Relaxed surfaces of NiZr3N3 (P4/mmm)

Miller indices refer to the conventional cell with roughly a = 3.2 Å, c = 8.2 Å. A slab's termination, or an adsorbate's site, needn't be the most stable one. Unless it was free, the lattice is the bulk crystal's, which may come from another functional.

A (001) slab (3 N, 1 Ni and 3 Zr atoms), relaxed in RPBE with the first 3 atoms held:
7
Lattice="3.2482 0 0 0 3.2482 0 0 0 21.0328" pbc="T T F"
N 0 0 6.198
Zr 1.624 1.624 6.446
Ni 0 0 8.158
Zr 1.624 1.624 9.865
N 0 0 10.068
Zr 0 0 12.167
N 1.624 1.624 12.222

A (001) slab with H added as an adsorbate (1 H, 12 N, 4 Ni and 12 Zr atoms), relaxed in RPBE with the first 12 atoms held:
29
Lattice="6.4965 0 0 0 6.4965 0 0 0 21.0328" pbc="T T F"
N 0 0 6.198
N 3.248 0 6.198
N 0 3.248 6.198
N 3.248 3.248 6.198
Zr 1.624 1.624 6.446
Zr 4.872 1.624 6.446
Zr 1.624 4.872 6.446
Zr 4.872 4.872 6.446
Ni 0 0 8.158
Ni 3.248 0 8.158
Ni 0 3.248 8.158
Ni 3.248 3.248 8.158
Zr 1.607 1.607 9.874
Zr 4.889 1.607 9.874
Zr 1.607 4.889 9.874
Zr 4.889 4.889 9.874
N 0 0 10.061
N 3.248 0 10.077
N 0 3.248 10.077
N 3.248 3.248 10.063
Zr 3.248 3.248 12.142
Zr 3.248 0 12.177
N 1.634 1.634 12.215
N 4.862 1.634 12.215
Zr 0 3.248 12.177
N 1.634 4.862 12.215
N 4.862 4.862 12.215
Zr 0 0 12.351
H 0 0 14.309

A (001) slab with H added as an adsorbate (1 H, 12 N, 4 Ni and 12 Zr atoms), relaxed in RPBE with the first 12 atoms held:
29
Lattice="6.4965 0 0 0 6.4965 0 0 0 21.0328" pbc="T T F"
N 0 0 6.198
N 3.248 0 6.198
N 0 3.248 6.198
N 3.248 3.248 6.198
Zr 1.624 1.624 6.446
Zr 4.872 1.624 6.446
Zr 1.624 4.872 6.446
Zr 4.872 4.872 6.446
Ni 0 0 8.158
Ni 3.248 0 8.158
Ni 0 3.248 8.158
Ni 3.248 3.248 8.158
Zr 1.598 1.624 9.876
Zr 4.899 1.624 9.876
Zr 1.612 4.872 9.857
Zr 4.885 4.872 9.857
N 0 0.005 10.103
N 3.248 0.02 10.059
N 0 3.243 10.103
N 3.248 3.228 10.059
Zr 3.248 3.254 12.137
N 1.703 4.872 12.099
N 4.793 4.872 12.099
Zr 3.248 6.491 12.137
N 1.616 1.624 12.266
N 4.881 1.624 12.266
Zr 0 3.318 12.291
Zr 0 6.426 12.291
H 0 4.872 13.849
